Relaxed point defects in K2Zn3O4 (C2/c)

Each is one defect in a periodic cell, named by the atoms that it adds and removes. Nearby atoms may have rearranged, and its site needn't be the most stable one. Unless it was free, the lattice is the bulk crystal's, which may come from another functional.

One Zn vacancy (K20O40Zn29, charge -2), relaxed in r2SCAN:
89
Lattice="8.6324 3.1795 -5.5664 7.3724 -9.5384 0.0003 -4.8525 3.1795 -11.1336" pbc="T T T"
Zn 10.828 -3.273 -15.315
O 6.947 -0.791 -15.167
Zn 7.85 -2.417 -14.422
O 9.749 -1.991 -14.158
O 4.039 -1.154 -13.752
K 4.782 2.325 -13.848
K 1.407 3.865 -13.742
O 3.908 5.237 -13.686
Zn 5.916 -0.753 -13.463
O 6.832 -2.39 -12.725
Zn 10.181 -3.049 -12.532
Zn 2.793 0.077 -12.534
O 6.389 0.739 -12.352
O -1.065 3.948 -12.293
O 1.719 -1.318 -11.729
Zn 7.166 -3.915 -11.595
Zn -0.108 -0.811 -11.639
Zn 7.16 2.424 -11.607
O 9.076 -4.287 -11.357
O 3.473 1.431 -11.333
K 0.79 -3.911 -11.157
K 4.133 -2.33 -11.153
K 4.25 4.002 -11.177
K 8.19 -0.725 -11.089
O 3.323 -5.21 -10.899
O 10.701 -2.035 -10.901
K 0.852 2.158 -10.908
Zn 5.179 0.752 -10.747
Zn 5.231 -5.611 -10.633
O 6.079 -3.909 -9.95
O -1.158 -0.748 -9.936
O 6.122 2.369 -9.92
Zn 9.577 -3.268 -9.743
O 13.008 -3.966 -9.554
O 5.58 -0.737 -9.555
O -1.766 2.383 -9.547
Zn 6.534 -2.372 -8.869
Zn 6.523 3.91 -8.85
Zn -0.804 0.741 -8.732
O 8.454 -2.008 -8.605
K 3.536 2.187 -8.546
K 3.624 -3.885 -8.377
K 11 -0.765 -8.385
K 7.484 -5.5 -8.328
K 0.273 -2.336 -8.34
K 7.469 0.764 -8.29
O 10.046 -4.296 -8.128
O 0.891 1.457 -8.141
Zn 4.569 -7.116 -7.876
Zn 11.963 -3.934 -7.876
Zn 4.528 -0.773 -7.854
O 2.696 -1.261 -7.804
O 12.835 -5.595 -7.168
O 5.599 -2.37 -7.142
O -2.021 0.738 -7.14
Zn 8.952 -3.04 -6.964
Zn 1.625 0.116 -6.958
O 5.015 -5.573 -6.787
O 12.298 -2.391 -6.78
O 5.019 0.78 -6.759
Zn 5.902 2.428 -6.063
Zn 5.926 -3.916 -6.047
O 7.841 -4.324 -5.831
O 7.824 2.056 -5.81
K 6.98 -7.217 -5.678
K 10.38 -5.643 -5.685
O 0.417 -1.113 -5.738
K 10.398 0.733 -5.584
K 2.924 -2.417 -5.493
K 6.887 -0.735 -5.473
O 9.445 -2.011 -5.338
O 2.106 1.129 -5.215
Zn 3.982 -5.625 -5.104
Zn 11.358 -2.391 -5.051
Zn 3.998 0.725 -5.062
O 4.857 -3.977 -4.387
O 12.315 -7.17 -4.332
Zn 8.348 -3.308 -4.202
Zn 0.958 -0.11 -4.143
O 4.401 -0.797 -3.945
Zn 5.285 -2.474 -3.245
O 7.18 -2.099 -3.122
O 7.176 -8.411 -3.004
K 6.387 -5.641 -2.935
K 9.773 -7.113 -2.802
O 1.449 -1.144 -2.508
Zn 3.367 -0.761 -2.257
O 4.24 -2.417 -1.568
Zn 0.317 0.108 -1.385

One Zn vacancy (K20O40Zn29, charge -1, atomic moments summing to 0.9 μB), relaxed in r2SCAN:
89
Lattice="8.6324 3.1795 -5.5664 7.3724 -9.5384 0.0003 -4.8525 3.1795 -11.1336" pbc="T T T"
Zn 10.826 -3.28 -15.313
O 6.943 -0.787 -15.156
Zn 7.846 -2.42 -14.417
O 9.744 -1.999 -14.159
K 4.78 2.345 -13.863
O 4.034 -1.13 -13.746
K 1.405 3.884 -13.749
O 3.918 5.239 -13.684
Zn 5.919 -0.751 -13.459
O 6.815 -2.39 -12.726
Zn 2.8 0.077 -12.558
Zn 10.188 -3.046 -12.53
O 6.369 0.741 -12.344
O -1.059 3.946 -12.288
O 1.722 -1.284 -11.723
Zn 7.166 -3.913 -11.595
Zn -0.115 -0.805 -11.647
Zn 7.154 2.422 -11.617
O 9.076 -4.277 -11.358
O 3.483 1.401 -11.335
K 0.794 -3.93 -11.159
K 4.142 -2.349 -11.156
K 4.241 4.008 -11.179
K 8.191 -0.739 -11.093
O 3.329 -5.224 -10.895
O 10.704 -2.033 -10.897
K 0.852 2.177 -10.921
Zn 5.183 0.746 -10.731
Zn 5.238 -5.612 -10.63
O 6.079 -3.91 -9.949
O -1.145 -0.755 -9.941
O 6.118 2.367 -9.934
Zn 9.576 -3.264 -9.742
O 13.011 -3.969 -9.555
O 5.562 -0.738 -9.551
O -1.747 2.38 -9.542
Zn 6.53 -2.374 -8.87
Zn 6.52 3.908 -8.854
Zn -0.809 0.737 -8.75
O 8.444 -2.008 -8.604
K 3.533 2.205 -8.53
K 3.623 -3.901 -8.375
K 11 -0.772 -8.379
K 7.49 -5.5 -8.327
K 0.279 -2.348 -8.349
K 7.474 0.761 -8.286
O 10.057 -4.281 -8.123
O 0.888 1.425 -8.139
Zn 4.574 -7.114 -7.877
Zn 11.971 -3.932 -7.876
O 2.691 -1.233 -7.799
Zn 4.532 -0.764 -7.841
O 12.831 -5.6 -7.178
O 5.573 -2.366 -7.149
O -2.005 0.734 -7.148
Zn 8.953 -3.034 -6.968
Zn 1.613 0.113 -6.933
O 5.018 -5.576 -6.785
O 12.325 -2.394 -6.772
O 5.01 0.785 -6.756
Zn 5.918 -3.916 -6.059
Zn 5.9 2.432 -6.061
O 7.833 -4.305 -5.836
O 7.816 2.056 -5.811
K 6.972 -7.206 -5.667
K 10.381 -5.632 -5.681
O 0.408 -1.106 -5.744
K 10.394 0.739 -5.582
K 2.929 -2.428 -5.489
K 6.89 -0.734 -5.48
O 9.455 -2.016 -5.336
O 2.106 1.105 -5.219
Zn 3.982 -5.626 -5.103
Zn 11.363 -2.395 -5.052
Zn 4.006 0.726 -5.054
O 4.865 -3.978 -4.39
O 12.299 -7.162 -4.338
Zn 8.345 -3.3 -4.213
Zn 0.954 -0.116 -4.131
O 4.403 -0.796 -3.944
Zn 5.281 -2.471 -3.259
O 7.179 -2.099 -3.118
O 7.17 -8.428 -3.006
K 6.378 -5.648 -2.932
K 9.775 -7.123 -2.799
O 1.457 -1.145 -2.508
Zn 3.372 -0.759 -2.251
O 4.252 -2.416 -1.574
Zn 0.319 0.101 -1.381

One interstitial O atom (K20O41Zn30, charge -2), loosely relaxed in r2SCAN:
91
Lattice="8.6324 3.1795 -5.5664 7.3724 -9.5384 0.0003 -4.8525 3.1795 -11.1336" pbc="T T T"
O 6.979 2.306 -15.449
Zn 10.833 -3.277 -15.327
O 6.86 -0.89 -15.255
Zn 7.84 -2.419 -14.45
O 9.747 -1.993 -14.178
K 4.877 2.384 -13.98
O 4.027 -1.179 -13.795
K 1.451 3.901 -13.835
O 3.926 5.226 -13.703
Zn 5.914 -0.727 -13.536
O 6.835 -2.363 -12.745
Zn 10.224 -3.032 -12.556
Zn 2.826 -0.018 -12.577
O 6.343 0.759 -12.383
O -1.102 3.987 -12.376
Zn 7.202 -3.915 -11.661
Zn 7.196 2.453 -11.653
O 1.934 -1.452 -11.533
O 9.108 -4.302 -11.409
K 4.372 -2.469 -11.357
Zn -0.227 -0.653 -11.326
K 4.269 3.911 -11.245
K 0.781 -3.932 -11.111
K 8.214 -0.712 -11.136
K 0.838 2.451 -11.09
O 3.391 1.076 -11.001
O 3.335 -5.223 -10.912
O 10.669 -2.004 -10.916
Zn 5.253 -5.6 -10.675
Zn 5.274 0.731 -10.727
O 6.121 -3.911 -10.008
O 6.161 2.364 -9.96
Zn 2.389 -0.361 -9.897
O 0.653 0.309 -9.87
Zn 9.581 -3.27 -9.778
O 12.943 -3.995 -9.583
O 5.604 -0.785 -9.578
O -1.729 2.46 -9.535
Zn 6.528 -2.402 -8.884
Zn 6.509 3.913 -8.865
O 8.43 -2.021 -8.655
Zn -0.614 0.955 -8.65
K 3.602 -3.861 -8.497
K 3.54 2.34 -8.494
K 0.082 -2.195 -8.432
K 7.455 -5.408 -8.327
K 11.015 -0.777 -8.345
K 7.519 0.75 -8.283
O 10.056 -4.261 -8.144
O 2.703 -0.993 -8.051
Zn 4.591 -7.094 -7.89
Zn 4.618 -0.714 -7.862
Zn 11.963 -3.901 -7.844
O 0.987 1.885 -7.638
O 12.825 -5.592 -7.193
O 5.509 -2.379 -7.177
O -1.934 0.796 -7.146
Zn 8.894 -3.059 -7.014
Zn 1.592 0.271 -6.885
O 4.902 -5.519 -6.807
O 12.429 -2.375 -6.773
O 5.049 0.792 -6.755
Zn 5.864 -3.919 -6.056
Zn 5.914 2.459 -6.072
O 7.765 -4.318 -5.853
K 10.243 -5.765 -5.766
O 0.459 -1.122 -5.806
O 7.82 2.054 -5.816
K 2.977 -2.367 -5.626
K 10.377 0.814 -5.57
K 6.905 -7.089 -5.522
K 6.888 -0.783 -5.475
O 9.321 -2.047 -5.416
Zn 11.254 -2.476 -5.163
Zn 3.938 -5.618 -5.093
O 2.179 1.025 -5.081
Zn 4.064 0.705 -5.032
O 4.834 -3.974 -4.376
O 12.348 -7.187 -4.343
Zn 8.322 -3.326 -4.232
Zn 0.931 -0.152 -4.137
O 4.462 -0.84 -3.956
Zn 5.288 -2.504 -3.2
O 7.155 -8.43 -3.009
O 7.2 -2.115 -3.032
K 9.765 -7.101 -2.877
K 6.208 -5.632 -2.758
O 1.435 -1.169 -2.513
Zn 3.362 -0.777 -2.298
O 4.225 -2.425 -1.561
Zn 0.316 0.109 -1.393

One interstitial O atom (K20O41Zn30, charge -1, atomic moments summing to 0.9 μB), loosely relaxed in r2SCAN:
91
Lattice="8.6324 3.1795 -5.5664 7.3724 -9.5384 0.0003 -4.8525 3.1795 -11.1336" pbc="T T T"
O 7.085 2.358 -15.455
Zn 10.833 -3.274 -15.324
O 6.888 -0.838 -15.208
Zn 7.84 -2.412 -14.43
O 9.742 -1.991 -14.168
K 4.86 2.382 -13.994
K 1.433 3.931 -13.853
O 4.003 -1.169 -13.766
O 3.91 5.229 -13.696
Zn 5.897 -0.736 -13.507
O 6.808 -2.37 -12.741
Zn 2.83 0.027 -12.588
Zn 10.214 -3.03 -12.544
O 6.335 0.768 -12.38
O -1.11 3.987 -12.37
Zn 7.188 -3.914 -11.653
Zn 7.187 2.448 -11.645
O 1.826 -1.354 -11.517
O 9.095 -4.29 -11.396
Zn -0.157 -0.67 -11.368
K 4.326 -2.469 -11.335
K 4.261 3.923 -11.234
K 0.784 -3.936 -11.103
K 8.202 -0.735 -11.116
K 0.845 2.515 -11.103
O 3.394 1.069 -10.986
O 3.316 -5.21 -10.916
O 10.682 -2.01 -10.906
Zn 5.229 -5.61 -10.682
Zn 5.287 0.729 -10.714
O 6.108 -3.927 -9.996
O 6.155 2.372 -9.951
Zn 2.44 -0.322 -9.874
Zn 9.585 -3.272 -9.764
O 0.689 0.381 -9.834
O 12.965 -3.984 -9.572
O 5.594 -0.795 -9.574
O -1.781 2.429 -9.55
Zn 6.531 -2.413 -8.878
Zn 6.518 3.92 -8.857
Zn -0.804 0.819 -8.747
O 8.434 -2.03 -8.635
K 3.623 -3.886 -8.472
K 3.581 2.373 -8.473
K 0.106 -2.274 -8.389
K 11.036 -0.771 -8.362
K 7.442 -5.448 -8.33
K 7.525 0.753 -8.287
O 10.074 -4.271 -8.132
O 2.708 -1.029 -8.072
Zn 4.561 -7.086 -7.884
Zn 11.982 -3.888 -7.842
Zn 4.632 -0.722 -7.847
O 0.927 1.694 -7.833
O 12.845 -5.575 -7.176
O 5.52 -2.383 -7.165
O -1.972 0.778 -7.152
Zn 8.912 -3.065 -7.001
Zn 1.595 0.178 -6.891
O 4.945 -5.54 -6.796
O 12.435 -2.353 -6.754
O 5.03 0.804 -6.76
Zn 5.886 -3.925 -6.052
Zn 5.919 2.46 -6.062
O 7.791 -4.334 -5.849
O 0.453 -1.134 -5.802
O 7.822 2.054 -5.815
K 10.323 -5.678 -5.706
K 6.923 -7.131 -5.578
K 2.989 -2.4 -5.627
K 10.351 0.782 -5.618
K 6.897 -0.771 -5.48
O 9.363 -2.055 -5.391
O 2.135 1.069 -5.169
Zn 3.951 -5.622 -5.097
Zn 11.286 -2.454 -5.142
Zn 4.033 0.722 -5.047
O 12.307 -7.158 -4.353
O 4.852 -3.975 -4.374
Zn 8.317 -3.326 -4.227
Zn 0.938 -0.142 -4.144
O 4.429 -0.825 -3.968
Zn 5.291 -2.485 -3.219
O 7.166 -8.421 -3.024
O 7.203 -2.089 -3.048
K 9.757 -7.113 -2.883
K 6.234 -5.63 -2.768
O 1.442 -1.153 -2.521
Zn 3.367 -0.774 -2.29
O 4.267 -2.411 -1.545
Zn 0.309 0.117 -1.399

One interstitial K atom (K21O40Zn30, charge +1), loosely relaxed in r2SCAN:
91
Lattice="8.6324 3.1795 -5.5664 7.3724 -9.5384 0.0003 -4.8525 3.1795 -11.1336" pbc="T T T"
Zn 10.824 -3.296 -15.322
O 6.874 -0.823 -15.129
Zn 7.793 -2.448 -14.389
O 9.701 -2.044 -14.175
K 4.865 2.392 -14.05
K 1.386 3.901 -13.848
O 3.92 -1.142 -13.654
O 3.916 5.209 -13.698
Zn 5.833 -0.763 -13.457
O 6.742 -2.391 -12.714
Zn 10.183 -3.059 -12.548
Zn 2.804 0.125 -12.524
O 6.235 0.798 -12.383
O -1.149 3.917 -12.384
Zn 7.123 -3.951 -11.658
Zn -0.267 -0.831 -11.68
Zn 7.179 2.414 -11.648
O 9.047 -4.266 -11.385
O 1.656 -1.082 -11.378
K 4.492 3.945 -11.383
K 0.373 2.073 -11.28
K 4.2 -2.437 -11.221
K 0.742 -3.977 -11.073
K 8.107 -0.728 -11.097
O 3.278 -5.201 -10.922
O 10.651 -2.011 -10.925
O 3.297 1.192 -10.898
Zn 5.168 -5.624 -10.705
Zn 5.214 0.711 -10.713
O 6.099 -3.993 -9.969
O -1.256 -0.8 -9.96
O 6.16 2.349 -9.946
Zn 9.504 -3.163 -9.766
Zn 2.189 -0.103 -9.752
K 2.177 3.412 -9.726
O 12.96 -4.034 -9.57
O 5.563 -0.789 -9.551
O -1.778 2.363 -9.608
Zn 6.499 -2.442 -8.89
Zn -0.848 0.71 -8.833
Zn 6.552 3.891 -8.833
O 8.385 -2.015 -8.581
O 1.062 1.193 -8.619
K 3.575 -3.938 -8.431
K 10.926 -0.845 -8.43
K 0.142 -2.427 -8.325
K 7.519 0.707 -8.258
K 4.023 2.027 -8.261
K 7.19 -5.527 -8.145
O 10.016 -4.237 -8.13
O 2.699 -1.073 -8.112
Zn 4.558 -7.109 -7.938
Zn 11.951 -3.994 -7.879
Zn 4.619 -0.839 -7.795
O 5.501 -2.481 -7.173
O -1.864 0.797 -7.165
O 12.868 -5.653 -7.148
Zn 1.549 0.146 -6.981
Zn 8.879 -3.067 -6.95
O 4.927 -5.609 -6.772
O 12.354 -2.478 -6.771
O 5.159 0.635 -6.638
Zn 5.847 -3.952 -5.992
Zn 5.956 2.393 -5.963
O 0.445 -1.126 -5.857
O 7.771 -4.327 -5.794
O 7.853 2.027 -5.807
K 10.349 -5.623 -5.667
K 10.303 0.711 -5.681
K 2.931 -2.444 -5.624
K 6.871 -7.125 -5.481
K 6.921 -0.85 -5.463
O 9.406 -2.083 -5.316
O 2.072 1.128 -5.345
Zn 3.91 -5.659 -5.077
Zn 11.311 -2.475 -5.09
Zn 3.973 0.709 -5.06
O 12.229 -7.17 -4.341
O 4.823 -4.04 -4.345
Zn 8.288 -3.339 -4.16
Zn 0.907 -0.121 -4.21
O 4.35 -0.845 -3.997
Zn 5.228 -2.489 -3.279
O 7.183 -8.388 -3.046
O 7.131 -2.08 -3.02
K 9.719 -7.114 -2.878
K 6.234 -5.629 -2.708
O 1.348 -1.156 -2.588
Zn 3.24 -0.781 -2.39
O 4.044 -2.534 -1.698
Zn 0.285 0.115 -1.415

One interstitial Zn atom (K20O40Zn31, charge +2), relaxed in r2SCAN:
91
Lattice="8.6324 3.1795 -5.5664 7.3724 -9.5384 0.0003 -4.8525 3.1795 -11.1336" pbc="T T T"
Zn 10.846 -3.239 -15.271
O 6.937 -0.751 -15.129
Zn 7.834 -2.406 -14.373
O 9.728 -1.988 -14.11
K 4.907 2.469 -13.912
K 1.462 4.032 -13.84
O 4.016 -1.04 -13.656
O 3.97 5.299 -13.631
Zn 5.924 -0.704 -13.417
O 6.775 -2.388 -12.702
Zn 10.207 -3 -12.482
Zn 2.888 0.166 -12.501
O 6.294 0.819 -12.296
O -1.02 3.898 -12.278
Zn 7.196 -3.917 -11.585
Zn 7.193 2.466 -11.577
O 9.11 -4.271 -11.351
O 1.737 -1.118 -11.387
Zn -0.106 -0.618 -11.34
K 4.315 -2.378 -11.187
K 4.25 3.99 -11.161
K 0.768 -3.899 -11.025
K 8.09 -0.777 -11.032
K 0.85 2.453 -11.029
O 3.337 -5.175 -10.875
O 3.325 1.154 -10.857
O 10.708 -2.004 -10.792
Zn 5.239 -5.6 -10.63
Zn 5.239 0.786 -10.63
O 6.132 -3.954 -9.923
O 6.092 2.484 -9.924
O -1.26 -0.757 -9.848
Zn 9.557 -3.307 -9.696
Zn 2.272 -0.116 -9.704
O 5.634 -0.75 -9.51
O -1.705 2.407 -9.527
O 13.117 -3.763 -9.389
Zn 6.481 -2.434 -8.794
Zn 6.558 3.988 -8.813
Zn -0.809 0.795 -8.741
O 8.384 -2.123 -8.551
O 1.102 1.115 -8.569
K 3.62 -3.896 -8.421
K 10.316 -0.466 -8.44
K 3.622 2.418 -8.368
K 7.536 -5.576 -8.289
K 7.374 0.912 -8.262
K 0.174 -2.41 -8.21
O 10.053 -4.348 -8.075
O 2.709 -1.138 -8.08
Zn 4.613 -7.069 -7.862
Zn 11.927 -4.009 -7.816
Zn 4.604 -0.716 -7.819
O 12.915 -5.544 -7.112
O 5.493 -2.371 -7.065
O -1.867 0.837 -7.088
Zn 8.943 -3.089 -6.923
Zn 1.585 0.104 -6.925
O 12.323 -2.339 -6.784
O 5.025 -5.525 -6.746
O 5.048 0.825 -6.745
Zn 5.971 -3.927 -6.062
Zn 5.928 2.482 -5.976
O 0.462 -1.146 -5.755
O 7.834 2.088 -5.76
O 7.843 -4.308 -5.727
K 10.348 -5.609 -5.564
K 3.032 -2.419 -5.617
K 6.941 -7.119 -5.536
K 6.979 -0.682 -5.54
K 10.341 0.818 -5.528
O 9.444 -1.993 -5.345
O 2.087 1.13 -5.306
Zn 3.951 -5.659 -5.156
Zn 3.997 0.77 -5.09
Zn 11.312 -2.379 -5.005
O 12.247 -7.122 -4.321
O 4.987 -3.949 -4.25
Zn 0.968 -0.111 -4.153
Zn 8.361 -3.224 -4.147
O 4.374 -0.753 -3.955
Zn 5.433 -2.218 -3.307
O 7.215 -8.424 -3.021
O 7.279 -1.932 -2.983
K 9.88 -7.214 -2.812
K 6.826 -5.831 -2.691
Zn 4.3 -4.532 -2.644
O 1.45 -1.075 -2.476
Zn 3.356 -0.768 -2.267
O 4.199 -2.636 -1.718
Zn 0.308 0.158 -1.35

O in place of one K atom (K19O41Zn30, charge -1), loosely relaxed in r2SCAN:
90
Lattice="8.6324 3.1795 -5.5664 7.3724 -9.5384 0.0003 -4.8525 3.1795 -11.1336" pbc="T T T"
Zn 10.849 -3.354 -15.342
O 6.955 -0.801 -15.146
Zn 7.846 -2.466 -14.423
O 9.776 -2.048 -14.215
K 4.917 2.381 -14.014
O 4.007 -1.049 -13.791
K 1.41 3.88 -13.83
O 3.961 5.169 -13.708
Zn 5.912 -0.789 -13.444
O 6.912 -2.36 -12.714
Zn 10.236 -3.051 -12.575
Zn 2.855 0.07 -12.573
O 6.335 0.776 -12.368
O -1.072 3.95 -12.355
K 4.339 -3.251 -12.31
Zn 7.22 -3.953 -11.676
Zn -0.205 -0.75 -11.636
Zn 7.195 2.433 -11.591
O 1.693 -1.162 -11.473
O 9.133 -4.335 -11.425
K 4.226 3.924 -11.237
K 0.799 -3.959 -11.102
K 8.184 -0.747 -11.074
K 0.781 2.331 -11.077
O 3.252 1.254 -11.006
O 3.379 -5.366 -10.92
O 10.68 -2.047 -10.912
Zn 5.122 0.78 -10.85
Zn 5.301 -5.694 -10.663
O 4.423 -1.264 -10.44
O 6.237 -4.062 -9.957
O -1.252 -0.823 -9.956
O 6.093 2.331 -9.945
Zn 9.57 -3.324 -9.787
Zn 2.432 -0.309 -9.831
O 12.982 -3.995 -9.587
O -1.693 2.323 -9.557
O 5.595 -0.839 -9.537
Zn 6.562 -2.555 -8.856
Zn 6.516 3.892 -8.87
Zn -0.783 0.684 -8.833
K 3.675 -3.752 -8.746
O 1.129 1.034 -8.669
O 8.44 -2.049 -8.637
K 10.988 -0.785 -8.433
K 3.582 2.397 -8.4
K 7.563 -5.693 -8.27
K 0.162 -2.426 -8.303
K 7.512 0.749 -8.333
O 10.042 -4.34 -8.146
O 2.698 -1.185 -8.041
Zn 4.606 -7.119 -7.903
Zn 11.95 -3.965 -7.874
Zn 4.564 -0.79 -7.734
O 12.879 -5.584 -7.173
O 5.566 -2.387 -7.175
O -1.836 0.782 -7.147
Zn 8.946 -3.095 -7
Zn 1.558 0.098 -6.997
O 4.969 -5.56 -6.826
O 12.374 -2.409 -6.81
O 5.013 0.789 -6.783
Zn 5.881 -3.942 -6.08
Zn 5.939 2.429 -6.086
O 7.797 -4.319 -5.855
O 7.841 1.988 -5.864
O 0.459 -1.128 -5.788
K 10.391 0.751 -5.672
K 2.935 -2.483 -5.645
K 6.888 -7.12 -5.481
K 6.896 -0.724 -5.496
O 9.438 -2.039 -5.398
O 2.066 1.159 -5.404
K 10.228 -5.703 -5.318
Zn 3.953 -5.641 -5.128
Zn 11.343 -2.475 -5.119
Zn 3.955 0.798 -5.048
O 12.372 -7.189 -4.377
O 4.857 -3.994 -4.392
Zn 8.286 -3.256 -4.247
Zn 1.008 -0.03 -4.184
O 4.35 -0.812 -4.048
Zn 5.252 -2.445 -3.293
O 7.16 -2.052 -3.08
O 7.154 -8.423 -3.034
K 6.234 -5.606 -2.757
O 1.429 -1.167 -2.608
Zn 3.324 -0.702 -2.358
O 4.203 -2.403 -1.619
Zn 0.33 0.069 -1.444

O in place of one K atom (K19O41Zn30, charge -3), loosely relaxed in r2SCAN:
90
Lattice="8.6324 3.1795 -5.5664 7.3724 -9.5384 0.0003 -4.8525 3.1795 -11.1336" pbc="T T T"
Zn 10.899 -3.273 -15.328
O 7.01 -0.786 -15.129
Zn 7.924 -2.433 -14.415
O 9.839 -1.969 -14.206
K 4.814 2.266 -13.882
K 1.431 3.875 -13.794
O 3.915 5.164 -13.724
Zn 5.913 -0.842 -13.434
K 4.467 -3.481 -12.712
O 7.013 -2.357 -12.696
Zn 10.26 -3.034 -12.571
Zn 3.017 -0.257 -12.474
O 6.324 0.699 -12.321
O -0.988 3.953 -12.316
Zn 7.283 -3.927 -11.623
Zn -0.461 -0.717 -11.62
O 1.374 -1.063 -11.468
Zn 7.102 2.368 -11.528
O 9.195 -4.359 -11.418
K 4.279 3.853 -11.187
K 0.806 -3.814 -11.086
O 3.976 -1.46 -11.062
K 0.853 2.129 -11.107
K 8.217 -0.71 -10.999
O 3.353 1.193 -10.97
O 3.443 -5.328 -10.928
O 10.677 -2.043 -10.908
Zn 5.117 0.177 -10.807
Zn 5.367 -5.655 -10.625
Zn 2.551 -0.487 -9.967
O 6.317 -4.037 -9.916
O -1.443 -0.802 -9.899
O 6.158 2.441 -9.855
Zn 9.602 -3.374 -9.765
O -1.759 2.32 -9.558
O 12.972 -3.94 -9.531
O 6.03 -0.638 -9.312
K 3.728 -3.466 -9.065
Zn 6.609 -2.442 -8.874
Zn -0.858 0.687 -8.791
Zn 6.563 3.97 -8.826
O 8.554 -2.112 -8.61
K 10.925 -0.722 -8.517
O 0.992 1.176 -8.537
K 3.676 2.314 -8.477
K 7.573 -5.71 -8.307
K 0.12 -2.333 -8.29
K 7.618 0.923 -8.285
O 10.037 -4.461 -8.136
O 2.773 -1.033 -8.081
Zn 4.558 -7.144 -7.898
Zn 4.712 -0.676 -7.878
Zn 11.908 -3.985 -7.84
O 5.509 -2.399 -7.19
O 12.954 -5.504 -7.099
O -1.952 0.727 -7.125
Zn 8.96 -3.147 -6.993
Zn 1.58 0.172 -7.002
O 4.952 -5.61 -6.809
O 12.155 -2.379 -6.81
O 5.015 0.825 -6.704
Zn 5.858 -3.964 -6.153
Zn 5.936 2.465 -6.051
O 7.766 -4.367 -5.904
K 3.044 -2.423 -5.76
O 0.449 -1.064 -5.803
O 7.852 2.065 -5.832
K 10.293 0.774 -5.63
K 6.861 -7.154 -5.539
K 6.841 -0.767 -5.514
O 9.341 -2.051 -5.37
O 2.093 1.187 -5.359
K 10.225 -5.689 -5.29
Zn 3.945 -5.621 -5.112
Zn 11.233 -2.497 -5.061
Zn 3.975 0.807 -5.009
O 4.85 -3.965 -4.422
O 12.39 -7.171 -4.322
Zn 8.194 -3.303 -4.27
Zn 0.991 0.015 -4.19
O 4.389 -0.799 -4.005
Zn 5.234 -2.477 -3.224
O 7.212 -8.3 -3
O 7.143 -2.211 -2.975
O 8.936 -4.39 -2.874
K 6.205 -5.549 -2.743
O 1.426 -1.074 -2.597
Zn 3.322 -0.658 -2.335
O 4.048 -2.391 -1.643
Zn 0.328 0.144 -1.425

O in place of one K atom (K19O41Zn30, charge -2, atomic moments summing to 0.9 μB), loosely relaxed in r2SCAN:
90
Lattice="8.6324 3.1795 -5.5664 7.3724 -9.5384 0.0003 -4.8525 3.1795 -11.1336" pbc="T T T"
Zn 10.874 -3.317 -15.332
O 6.968 -0.797 -15.129
Zn 7.876 -2.453 -14.422
O 9.802 -2.014 -14.211
K 4.869 2.337 -13.955
O 4.018 -1.133 -13.859
K 1.424 3.888 -13.824
O 3.944 5.169 -13.715
Zn 5.902 -0.82 -13.421
O 6.954 -2.362 -12.705
K 4.421 -3.446 -12.602
Zn 10.254 -3.04 -12.571
Zn 2.975 -0.069 -12.491
O 6.294 0.742 -12.345
O -1.036 3.961 -12.337
Zn 7.256 -3.933 -11.635
Zn -0.32 -0.734 -11.64
Zn 7.136 2.394 -11.569
O 1.551 -1.124 -11.487
O 9.167 -4.343 -11.419
K 4.25 3.883 -11.223
K 0.79 -3.901 -11.099
K 0.819 2.26 -11.103
K 8.186 -0.724 -11.025
O 3.304 1.247 -10.986
O 3.404 -5.346 -10.926
O 10.686 -2.047 -10.908
O 4.009 -1.375 -10.837
Zn 5.144 0.522 -10.731
Zn 5.33 -5.669 -10.642
O 6.276 -4.045 -9.93
O -1.32 -0.816 -9.934
Zn 2.447 -0.342 -9.866
O 6.093 2.354 -9.918
Zn 9.589 -3.346 -9.768
O 12.98 -3.981 -9.566
O -1.72 2.323 -9.559
O 5.884 -0.695 -9.414
K 3.699 -3.589 -8.911
Zn 6.586 -2.459 -8.886
Zn 6.527 3.901 -8.862
Zn -0.806 0.691 -8.82
O 8.514 -2.083 -8.61
O 1.087 1.082 -8.632
K 10.971 -0.752 -8.478
K 3.617 2.375 -8.427
K 7.561 -5.694 -8.279
K 0.142 -2.393 -8.285
K 7.587 0.833 -8.3
O 10.043 -4.406 -8.134
O 2.742 -1.108 -8.052
Zn 4.586 -7.131 -7.899
Zn 11.933 -3.979 -7.863
Zn 4.661 -0.718 -7.865
O 5.536 -2.397 -7.189
O 12.913 -5.555 -7.146
O -1.876 0.756 -7.143
Zn 8.958 -3.12 -6.986
Zn 1.575 0.13 -6.997
O 4.97 -5.589 -6.813
O 12.286 -2.403 -6.806
O 4.996 0.805 -6.74
Zn 5.872 -3.949 -6.119
Zn 5.932 2.434 -6.078
O 7.787 -4.34 -5.865
O 0.445 -1.096 -5.799
O 7.842 2.017 -5.838
K 3.018 -2.451 -5.717
K 10.348 0.757 -5.648
K 6.869 -7.137 -5.496
K 6.855 -0.755 -5.515
O 9.398 -2.049 -5.368
O 2.065 1.169 -5.373
K 10.231 -5.694 -5.318
Zn 3.956 -5.633 -5.118
Zn 11.295 -2.486 -5.089
Zn 3.955 0.794 -5.032
O 12.371 -7.179 -4.357
O 4.865 -3.978 -4.4
Zn 8.236 -3.276 -4.243
Zn 0.991 -0.025 -4.183
O 4.373 -0.806 -4.02
Zn 5.268 -2.456 -3.251
O 7.17 -8.386 -3.012
O 7.168 -2.105 -3.022
K 6.212 -5.578 -2.755
O 1.433 -1.129 -2.595
Zn 3.328 -0.682 -2.344
O 4.139 -2.394 -1.625
Zn 0.32 0.087 -1.428
